Relaxed surfaces of CsSb2Sc2Zr14Ga4Si10 (Cmmm)

Miller indices refer to the conventional cell with roughly a = 3.8 Å, b = 90.3 Å, c = 3.8 Å. A slab's termination, or an adsorbate's site, needn't be the most stable one. Unless it was free, the lattice is the bulk crystal's, which may come from another functional.

A (010) slab (2 Cs, 8 Ga, 4 Sb, 4 Sc, 20 Si and 28 Zr atoms), relaxed in r2SCAN:
66
Lattice="5.4078 0 0 0.0636 5.4075 0 0 0 61.11" pbc="T T F"
Cs 0.065 5.406 8.415
Sb 0.034 2.703 11.088
Sb 2.768 5.406 11.088
Sc 0.001 -0.001 12.046
Sc 2.737 2.702 11.974
Zr 2.704 0 14.166
Zr 0.032 2.704 14.166
Ga 2.736 2.704 14.731
Ga 0 0 14.757
Si 4.07 1.354 16.374
Si 1.401 4.054 16.374
Zr 1.367 1.352 17.035
Zr 4.104 4.056 17.035
Zr 4.073 1.351 19.144
Zr 1.399 4.057 19.144
Si 1.369 1.353 19.783
Si 4.103 4.055 19.783
Si 2.704 0 21.342
Si 0.032 2.704 21.342
Zr 0 0 21.987
Zr 2.736 2.704 21.987
Zr 2.704 0 24.082
Zr 0.032 2.704 24.082
Si 0 0 24.762
Si 2.736 2.704 24.762
Ga 4.072 1.352 26.359
Ga 1.4 4.056 26.359
Zr 1.368 1.352 27.004
Zr 4.103 4.056 27.004
Zr 4.072 1.352 29.146
Zr 1.4 4.056 29.146
Si 1.368 1.352 29.763
Si 4.104 4.056 29.763
Si 2.704 0 31.347
Si 0.032 2.704 31.347
Zr 0 0 31.964
Zr 2.736 2.704 31.964
Zr 2.704 0 34.106
Zr 0.032 2.704 34.106
Ga 0 0 34.751
Ga 2.736 2.704 34.751
Si 4.072 1.352 36.348
Si 1.4 4.056 36.348
Zr 1.368 1.352 37.028
Zr 4.104 4.056 37.028
Zr 4.072 1.352 39.123
Zr 1.4 4.056 39.123
Si 1.368 1.352 39.768
Si 4.104 4.056 39.768
Si 0.033 2.704 41.327
Si 2.767 5.407 41.327
Zr 5.407 0.001 41.966
Zr 2.737 2.703 41.966
Zr 2.704 0 44.075
Zr 0.031 2.703 44.075
Si 2.734 2.705 44.736
Si 0.065 5.406 44.736
Ga 4.072 1.352 46.353
Ga 1.4 4.055 46.379
Zr 1.368 1.352 46.944
Zr 4.104 4.056 46.944
Sc 4.071 1.352 49.064
Sc 1.398 4.057 49.136
Sb 1.367 1.354 50.022
Sb 4.102 4.056 50.022
Cs 4.071 1.353 52.695

A (010) slab with Cs beyond the crystal's formula (2 Cs, 4 Ga, 2 Sb, 2 Sc, 10 Si and 14 Zr atoms), relaxed in r2SCAN:
34
Lattice="3.8014 0 0 0 3.8463 0 0 0 61.11" pbc="T T F"
Cs 0 0 8.39
Sb 1.901 1.923 11.047
Sc 0 0 12.057
Zr 1.901 1.923 14.158
Ga 0 0 14.763
Si 1.901 0 16.381
Zr 0 1.923 17.045
Zr 1.901 0 19.153
Si 0 1.923 19.79
Si 1.901 1.923 21.35
Zr 0 0 21.993
Zr 1.901 1.923 24.091
Si 0 0 24.766
Ga 1.901 0 26.363
Zr 0 1.923 27.003
Zr 1.901 0 29.151
Si 0 1.923 29.762
Si 1.901 1.923 31.348
Zr 0 0 31.959
Zr 1.901 1.923 34.107
Ga 0 0 34.747
Si 1.901 0 36.344
Zr 0 1.923 37.019
Zr 1.901 0 39.117
Si 0 1.923 39.76
Si 1.901 1.923 41.32
Zr 0 0 41.957
Zr 1.901 1.923 44.065
Si 0 0 44.729
Ga 1.901 0 46.347
Zr 0 1.923 46.952
Sc 1.901 0 49.053
Sb 0 1.923 50.063
Cs 1.901 0 52.72
